Relaxed structures: P63/mmc Mg(0001) on Fm-3m BaSe(100)

15 cells of Mg(0001) on 6 of BaSe(100), with [11-20] along [011]; the film is strained by +3.1% and −0.8% in the plane and −0.5% along its normal. The learned potential PET-MAD placed the film on the substrate, for up to three pairs of terminations. DFT then relaxed up to 6 Å on each side of the interface, with the rest of the substrate held and the rest of the film rigid, and the same atoms of each slab alone.

The interface (Ba36Mg75Se36), relaxed in r2SCAN+rVV10:
147
Lattice="-9.3468 0 0 -4.6734 -14.0203 0 0 0 43.2" pbc="T T F"
Se -9.345 -14.015 6.529
Se -4.672 -14.015 6.529
Se -9.345 -9.342 6.529
Se -4.672 -9.342 6.529
Se -9.345 -4.668 6.529
Se -4.672 -4.668 6.529
Ba -11.681 -11.68 6.551
Ba -7.008 -11.68 6.551
Ba -11.681 -7.006 6.551
Ba -7.008 -7.006 6.551
Ba -7.008 -2.333 6.551
Ba -2.334 -2.333 6.551
Ba -14.017 -14.015 9.781
Ba -9.344 -14.015 9.781
Se -11.682 -11.677 9.786
Se -7.008 -11.677 9.786
Ba -9.344 -9.342 9.781
Ba -4.67 -9.342 9.781
Se -7.008 -7.004 9.786
Se -2.335 -7.004 9.786
Ba -9.344 -4.668 9.781
Ba -4.67 -4.668 9.781
Se -7.008 -2.33 9.786
Se -2.335 -2.33 9.786
Ba -11.684 -11.684 13.101
Ba -7.01 -11.684 13.101
Se -9.347 -9.347 13.101
Se -4.673 -9.347 13.101
Ba -7.01 -7.01 13.101
Ba -2.337 -7.01 13.101
Se -9.347 -4.673 13.101
Se -4.673 -4.673 13.101
Ba -7.01 -2.337 13.101
Ba -2.337 -2.337 13.101
Se -4.673 0 13.101
Se 0 0 13.101
Se -11.684 -11.684 16.406
Se -7.01 -11.684 16.406
Ba -9.347 -9.347 16.406
Ba -4.673 -9.347 16.406
Se -7.01 -7.01 16.406
Se -2.337 -7.01 16.406
Ba -9.347 -4.673 16.406
Ba -4.673 -4.673 16.406
Se -7.01 -2.337 16.406
Se -2.337 -2.337 16.406
Ba -4.673 0 16.406
Ba 0 0 16.406
Ba -11.688 -11.688 19.706
Ba -7.015 -11.679 19.699
Se -9.36 -9.35 19.706
Se -4.672 -9.349 19.709
Ba -7.018 -7.014 19.735
Ba -2.341 -7.014 19.704
Se -9.36 -4.678 19.706
Se -4.672 -4.679 19.708
Ba -7.017 -2.349 19.697
Ba -2.34 -2.341 19.704
Se -4.678 -0.004 19.661
Se -0.005 -0.002 19.664
Ba -4.678 -0.017 22.896
Ba -0.007 -0.003 22.903
Se -11.685 -11.754 23.019
Se -7.022 -11.693 22.953
Ba -9.336 -9.387 22.995
Ba -4.703 -9.378 22.994
Se -7.029 -7.015 23.045
Se -2.342 -7.022 22.956
Ba -4.702 -4.657 22.994
Ba -9.338 -4.65 22.998
Se -7.02 -2.341 22.95
Se -2.338 -2.287 23.012
Mg -11.616 -7.033 25.683
Mg -11.616 -12.481 25.785
Mg -2.272 -1.582 25.782
Mg -8.492 -7.025 26.238
Mg -5.361 -7.02 26.322
Mg -8.513 -12.635 26.357
Mg -5.354 -12.639 26.402
Mg -6.933 -9.856 26.36
Mg -6.935 -4.206 26.39
Mg -8.513 -1.405 26.375
Mg -5.366 -1.391 26.407
Mg -10.034 -9.788 26.547
Mg -3.837 -9.789 26.537
Mg -3.833 -4.279 26.541
Mg -10.041 -4.284 26.552
Mg -6.935 -13.66 28.865
Mg -13.154 -13.606 28.938
Mg -10.06 -13.598 28.942
Mg -11.611 -10.85 28.925
Mg -10.058 -7.967 28.94
Mg -6.936 -8.014 28.88
Mg -3.807 -7.974 28.946
Mg -10.061 -2.376 28.927
Mg -6.937 -2.399 28.913
Mg -3.804 -2.381 28.924
Mg -8.48 -10.825 28.971
Mg -5.384 -10.817 28.98
Mg -8.481 -5.216 28.987
Mg -5.384 -5.209 28.997
Mg -2.263 -5.238 28.973
Mg -11.603 -12.632 31.518
Mg -8.488 -12.632 31.518
Mg -5.372 -12.632 31.518
Mg -10.046 -9.828 31.518
Mg -6.93 -9.828 31.518
Mg -3.814 -9.828 31.518
Mg -11.603 -7.024 31.518
Mg -8.488 -7.024 31.518
Mg -5.372 -7.024 31.518
Mg -10.046 -4.22 31.518
Mg -6.93 -4.22 31.518
Mg -3.814 -4.22 31.518
Mg -8.488 -1.416 31.518
Mg -5.372 -1.416 31.518
Mg -2.256 -1.416 31.518
Mg -13.161 -13.615 34.1
Mg -10.046 -13.615 34.1
Mg -6.93 -13.615 34.1
Mg -11.603 -10.811 34.1
Mg -8.488 -10.811 34.1
Mg -5.372 -10.811 34.1
Mg -10.046 -8.007 34.1
Mg -6.93 -8.007 34.1
Mg -3.814 -8.007 34.1
Mg -8.488 -5.203 34.1
Mg -5.372 -5.203 34.1
Mg -2.257 -5.203 34.1
Mg -10.046 -2.399 34.1
Mg -6.93 -2.399 34.1
Mg -3.814 -2.399 34.1
Mg -11.604 -12.634 36.702
Mg -8.488 -12.634 36.702
Mg -5.373 -12.634 36.702
Mg -10.046 -9.83 36.702
Mg -6.931 -9.83 36.702
Mg -3.815 -9.83 36.702
Mg -11.604 -7.026 36.702
Mg -8.488 -7.026 36.702
Mg -5.373 -7.026 36.702
Mg -10.046 -4.222 36.702
Mg -6.931 -4.222 36.702
Mg -3.815 -4.222 36.702
Mg -8.488 -1.418 36.702
Mg -5.373 -1.418 36.702
Mg -2.257 -1.418 36.702

The strained slab of P63/mmc Mg(0001) alone (Mg75), relaxed in r2SCAN+rVV10:
75
Lattice="-9.3468 0 0 -4.6734 -14.0203 0 0 0 24" pbc="T T F"
Mg -11.612 -12.637 6.821
Mg -8.496 -12.638 6.822
Mg -5.38 -12.639 6.82
Mg -10.054 -9.835 6.818
Mg -6.94 -9.833 6.821
Mg -3.824 -9.832 6.821
Mg -11.614 -7.029 6.822
Mg -8.498 -7.03 6.82
Mg -5.384 -7.028 6.823
Mg -10.056 -4.225 6.824
Mg -6.942 -4.226 6.821
Mg -3.824 -4.225 6.822
Mg -8.497 -1.421 6.82
Mg -5.382 -1.423 6.82
Mg -2.267 -1.421 6.822
Mg -13.168 -13.626 9.421
Mg -10.052 -13.624 9.421
Mg -6.935 -13.622 9.423
Mg -11.611 -10.819 9.421
Mg -8.497 -10.818 9.421
Mg -5.38 -10.821 9.42
Mg -10.055 -8.017 9.42
Mg -6.938 -8.015 9.421
Mg -3.824 -8.016 9.423
Mg -8.494 -5.215 9.421
Mg -5.38 -5.211 9.422
Mg -2.264 -5.212 9.422
Mg -10.051 -2.409 9.421
Mg -6.937 -2.41 9.42
Mg -3.82 -2.406 9.421
Mg -11.611 -12.634 11.998
Mg -8.495 -12.634 11.998
Mg -5.379 -12.634 11.998
Mg -10.053 -9.83 11.998
Mg -6.937 -9.83 11.998
Mg -3.821 -9.83 11.998
Mg -11.611 -7.026 11.998
Mg -8.495 -7.026 11.998
Mg -5.379 -7.026 11.998
Mg -10.053 -4.222 11.998
Mg -6.937 -4.222 11.998
Mg -3.821 -4.222 11.998
Mg -8.495 -1.418 11.998
Mg -5.379 -1.418 11.998
Mg -2.264 -1.418 11.998
Mg -13.169 -13.617 14.58
Mg -10.053 -13.617 14.58
Mg -6.937 -13.617 14.58
Mg -11.611 -10.813 14.58
Mg -8.495 -10.813 14.58
Mg -5.38 -10.813 14.58
Mg -10.053 -8.009 14.58
Mg -6.937 -8.009 14.58
Mg -3.822 -8.009 14.58
Mg -8.495 -5.205 14.58
Mg -5.38 -5.205 14.58
Mg -2.264 -5.205 14.58
Mg -10.053 -2.401 14.58
Mg -6.937 -2.401 14.58
Mg -3.822 -2.401 14.58
Mg -11.611 -12.636 17.182
Mg -8.496 -12.636 17.182
Mg -5.38 -12.636 17.182
Mg -10.054 -9.832 17.182
Mg -6.938 -9.832 17.182
Mg -3.822 -9.832 17.182
Mg -11.611 -7.028 17.182
Mg -8.496 -7.028 17.182
Mg -5.38 -7.028 17.182
Mg -10.054 -4.224 17.182
Mg -6.938 -4.224 17.182
Mg -3.822 -4.224 17.182
Mg -8.496 -1.42 17.182
Mg -5.38 -1.42 17.182
Mg -2.264 -1.42 17.182
